Relaxed structures: Ir(111) on ThO2(110) (fluorite structure)

The metal film is strained to fit the substrate, and the learned potential PET-MAD placed it. DFT then relaxed the substrate's upper half and the film's two nearest planes, with the rest of the film rigid.

The substrate's slab alone (30 O and 15 Th atoms), relaxed in r2SCAN+rVV10:
45
Lattice="3.9505 5.5869 0 -7.901 5.5869 0 0 0 28.4077" pbc="T T F"
O -5.926 4.272 5.5
O -1.975 4.272 5.5
O 1.975 4.272 5.5
O -5.926 6.902 5.5
O -1.975 6.902 5.5
O 1.975 6.902 5.5
Th 0.001 0.001 5.588
Th -3.95 5.588 5.588
Th 0.001 5.588 5.588
Th -1.975 2.794 7.338
Th 1.976 2.794 7.338
Th -1.975 8.381 7.338
O 0 1.381 7.403
O -3.95 4.206 7.403
O 0 4.206 7.403
O -3.95 6.968 7.403
O 0 6.968 7.403
O -3.95 9.793 7.403
Th 0 0 9.384
O -1.975 1.397 9.385
O -5.926 4.19 9.384
O -1.975 4.19 9.384
O 1.975 4.19 9.384
Th -3.95 5.587 9.384
Th 0 5.587 9.384
O -5.926 6.984 9.385
O -1.975 6.984 9.385
O 0 1.381 11.366
Th -1.974 2.794 11.431
Th 1.976 2.794 11.431
O -3.95 4.206 11.367
O 0 4.206 11.367
O -3.95 6.968 11.366
O 0.001 6.968 11.366
Th -1.975 8.381 11.431
O -3.95 9.793 11.367
Th 0.001 0.001 13.182
Th -3.949 5.588 13.182
Th 0.001 5.588 13.182
O -5.926 4.273 13.27
O -1.975 4.273 13.27
O 1.975 4.273 13.27
O -5.926 6.904 13.27
O -1.975 6.904 13.27
O 1.975 6.904 13.27

The strained film alone (44 Ir atoms), relaxed in r2SCAN+rVV10:
44
Lattice="3.9505 5.5869 0 -7.901 5.5869 0 0 0 28.4077" pbc="T T F"
Ir -3.108 2.352 15.48
Ir -0.594 2.86 15.48
Ir 1.92 3.368 15.48
Ir -4.904 4.384 15.48
Ir -2.39 4.892 15.48
Ir 0.124 5.399 15.48
Ir 2.638 5.907 15.48
Ir -6.699 6.415 15.48
Ir -4.186 6.923 15.48
Ir -1.672 7.431 15.48
Ir -3.467 9.463 15.48
Ir -0.224 1.373 17.693
Ir -2.019 3.404 17.693
Ir 0.495 3.912 17.693
Ir 3.009 4.42 17.693
Ir -6.329 4.928 17.693
Ir -3.815 5.436 17.693
Ir -1.301 5.944 17.693
Ir 1.213 6.452 17.693
Ir -5.611 7.468 17.693
Ir -3.097 7.975 17.693
Ir -0.583 8.483 17.693
Ir -1.655 1.909 19.902
Ir 0.859 2.417 19.902
Ir -3.451 3.941 19.902
Ir -0.937 4.448 19.902
Ir 1.577 4.956 19.902
Ir -5.247 5.972 19.902
Ir -2.733 6.48 19.902
Ir -0.219 6.988 19.902
Ir -4.528 8.512 19.902
Ir -2.014 9.02 19.902
Ir -3.81 11.051 19.902
Ir -3.092 2.417 22.116
Ir -0.578 2.925 22.116
Ir 1.936 3.433 22.116
Ir -4.888 4.448 22.116
Ir -2.374 4.956 22.116
Ir 0.14 5.464 22.116
Ir 2.654 5.972 22.116
Ir -6.683 6.48 22.116
Ir -4.169 6.988 22.116
Ir -1.655 7.496 22.116
Ir -3.451 9.527 22.116
